Relaxed surfaces of CdNi3Zn2Al12 (I4/mcm)

Miller indices refer to the conventional cell with roughly a = 6.2 Å, c = 29.5 Å. A slab's termination, or an adsorbate's site, needn't be the most stable one. Unless it was free, the lattice is the bulk crystal's, which may come from another functional.

A (001) slab (24 Al, 2 Cd, 6 Ni and 4 Zn atoms), relaxed in r2SCAN with the first 12 atoms held:
36
Lattice="6.1089 0 0 0 6.1089 0 0 0 27.7867" pbc="T T F"
Al 2.091 0.964 12.053
Al 5.145 2.091 12.053
Al 0.964 4.018 12.053
Al 4.018 5.145 12.053
Ni 0 0 13.098
Ni 3.054 3.054 13.098
Al 4.018 0.964 14.143
Al 0.964 2.091 14.143
Al 5.145 4.018 14.143
Al 2.091 5.145 14.143
Zn 0 0 15.532
Zn 3.054 3.054 15.532
Al 4 0.945 7.238
Al 0.945 2.109 7.238
Al 5.164 4 7.238
Al 2.109 5.164 7.238
Ni 0 0 8.212
Ni 3.054 3.054 8.212
Al 2.097 0.958 9.287
Al 5.151 2.097 9.287
Al 0.958 4.012 9.287
Al 4.012 5.151 9.287
Zn 0 0 10.661
Zn 3.054 3.054 10.661
Al 4.018 0.963 16.958
Al 0.963 2.091 16.958
Al 5.145 4.018 16.958
Al 2.091 5.145 16.958
Ni 0 0 17.936
Ni 3.054 3.054 17.936
Al 2.11 0.945 19.023
Al 5.164 2.11 19.023
Al 0.945 3.999 19.023
Al 3.999 5.164 19.023
Cd 0 0 20.723
Cd 3.054 3.054 20.723

A (001) slab (48 Al, 4 Cd, 12 Ni and 8 Zn atoms), relaxed in r2SCAN:
72
Lattice="6.1089 0 0 0 12.2178 0 0 0 29.3778" pbc="T T F"
Cd 2.87 9.313 7.112
Cd 5.989 12.031 7.133
Al 3.999 1.094 8.792
Al 0.972 2.164 8.821
Al 4.018 6.989 8.798
Al 0.923 8.057 8.768
Al 5.184 9.964 8.792
Al 2.157 11.408 8.808
Al 5.15 3.994 8.869
Al 2.094 5.155 8.858
Ni 3.056 3.085 9.839
Ni 6.106 6.071 9.827
Ni 3.066 9.163 9.819
Ni 0.023 12.216 9.831
Al 0.98 10.103 10.789
Al 4.052 11.263 10.8
Al 2.106 0.981 10.889
Al 5.161 2.072 10.9
Al 0.956 3.995 10.91
Al 4.006 5.171 10.909
Al 2.1 7.095 10.877
Al 5.146 8.169 10.868
Zn 3.072 9.18 12.246
Zn 3.068 3.066 12.279
Zn 0.02 6.099 12.265
Zn 0.018 12.198 12.26
Al 2.101 7.082 13.64
Al 5.16 8.208 13.638
Al 0.969 10.123 13.635
Al 4.013 11.267 13.627
Al 2.091 0.968 13.656
Al 5.141 2.071 13.654
Al 0.973 4.007 13.66
Al 4.038 5.145 13.668
Ni 6.105 0 14.689
Ni 3.064 3.049 14.709
Ni 0.022 6.109 14.689
Ni 3.064 9.169 14.669
Al 0.969 2.095 15.743
Al 5.16 4.01 15.74
Al 2.101 5.136 15.738
Al 4.038 7.073 15.71
Al 0.973 8.21 15.718
Al 5.141 10.147 15.723
Al 2.091 11.25 15.722
Al 4.013 0.951 15.751
Zn 0.018 0.019 17.118
Zn 3.072 3.038 17.131
Zn 0.02 6.119 17.113
Zn 3.068 9.151 17.099
Al 5.146 4.048 18.509
Al 2.1 5.123 18.501
Al 4.006 7.047 18.469
Al 0.956 8.223 18.468
Al 5.161 10.146 18.478
Al 2.106 11.237 18.489
Al 4.052 0.954 18.578
Al 0.98 2.115 18.589
Ni 0.023 0.002 19.546
Ni 3.056 9.133 19.539
Ni 3.066 3.055 19.559
Ni 6.106 6.147 19.551
Al 2.094 7.063 20.52
Al 5.15 8.224 20.509
Al 2.157 0.809 20.57
Al 5.184 2.254 20.586
Al 0.923 4.16 20.61
Al 4.018 5.228 20.58
Al 0.972 10.054 20.556
Al 3.999 11.123 20.586
Cd 5.989 0.187 22.245
Cd 2.87 2.905 22.266

A (110) slab (72 Al, 6 Cd, 18 Ni and 12 Zn atoms), relaxed in r2SCAN with the first 36 atoms held:
108
Lattice="8.6393 0 0 -4.3197 14.9978 0 0 0 26.0122" pbc="T T F"
Al 5.153 1.591 11.51
Al 7.806 1.591 11.51
Al 0.796 3.668 11.51
Al 3.524 3.668 11.51
Al 0.797 6.454 11.51
Al 3.523 6.454 11.51
Al -0.797 8.544 11.51
Al 5.117 8.544 11.51
Al -0.796 11.329 11.51
Al 5.116 11.329 11.51
Al 0.833 13.407 11.51
Al 3.487 13.407 11.51
Al 2.16 1.591 12.836
Al -2.16 13.407 12.836
Al 6.479 3.668 12.874
Al 6.479 6.454 12.872
Al 2.16 8.544 12.872
Al 2.16 11.329 12.874
Cd 0 0 13.669
Cd 4.32 0 13.669
Ni 0 2.627 13.669
Ni 4.32 2.627 13.669
Zn 0 5.065 13.669
Zn 4.32 5.065 13.669
Ni 0 7.499 13.669
Ni 4.32 7.499 13.669
Zn 0 9.933 13.669
Zn 4.32 9.933 13.669
Ni 0 12.37 13.669
Ni 4.32 12.37 13.669
Al 6.479 1.591 14.503
Al 2.16 3.668 14.465
Al 2.16 6.454 14.467
Al -2.16 8.544 14.467
Al -2.16 11.329 14.465
Al 2.16 13.407 14.503
Al 0.81 1.484 7.171
Al 3.515 1.487 7.169
Al -0.753 3.712 7.201
Al 5.077 3.714 7.201
Al -0.794 6.418 7.239
Al 5.115 6.419 7.238
Al 0.794 8.58 7.239
Al 3.525 8.579 7.238
Al 0.753 11.286 7.201
Al 3.563 11.284 7.201
Al -3.515 13.511 7.169
Al -0.81 13.513 7.171
Al 6.48 1.67 8.304
Al 2.16 13.327 8.304
Al 2.161 3.632 8.45
Al 2.16 6.456 8.416
Al -2.16 8.542 8.416
Al -2.161 11.366 8.45
Cd 4.423 0 9.34
Cd 8.536 0 9.34
Ni 0.009 2.616 9.375
Ni 4.313 2.617 9.375
Zn 0.024 5.057 9.38
Zn 4.297 5.058 9.38
Ni 0 7.499 9.395
Ni 4.32 7.499 9.395
Zn -0.024 9.941 9.38
Zn 4.342 9.94 9.38
Ni -0.009 12.382 9.375
Ni 4.326 12.381 9.375
Al 2.16 1.559 10.14
Al 6.481 3.657 10.091
Al 6.479 6.463 10.094
Al 2.16 8.535 10.094
Al 2.159 11.34 10.091
Al -2.16 13.439 10.14
Al 0.794 1.512 15.832
Al 3.524 1.512 15.831
Al -0.773 3.665 15.803
Al 5.095 3.665 15.803
Al -0.784 6.434 15.799
Al 5.103 6.434 15.799
Al 0.784 8.564 15.799
Al 3.536 8.564 15.799
Al 0.773 11.333 15.803
Al 3.544 11.333 15.803
Al -3.524 13.485 15.831
Al -0.794 13.486 15.832
Al 6.48 1.446 17.17
Al 2.159 3.706 17.247
Al -2.159 11.292 17.247
Al 2.159 13.552 17.17
Al 2.16 6.378 17.263
Al -2.16 8.619 17.263
Ni -0.002 2.585 17.843
Ni 4.321 2.585 17.843
Ni 0 7.499 17.837
Ni 4.32 7.499 17.837
Ni 0.002 12.413 17.843
Ni 4.318 12.413 17.843
Zn 0.044 5.041 18.085
Zn 4.275 5.041 18.084
Zn -0.044 9.957 18.085
Zn 4.364 9.957 18.084
Cd 4.487 0 18.446
Cd 8.472 0 18.446
Al 2.16 1.442 18.384
Al 6.479 3.664 18.415
Al 6.479 6.38 18.421
Al 2.16 8.618 18.421
Al 2.16 11.333 18.415
Al -2.16 13.556 18.384
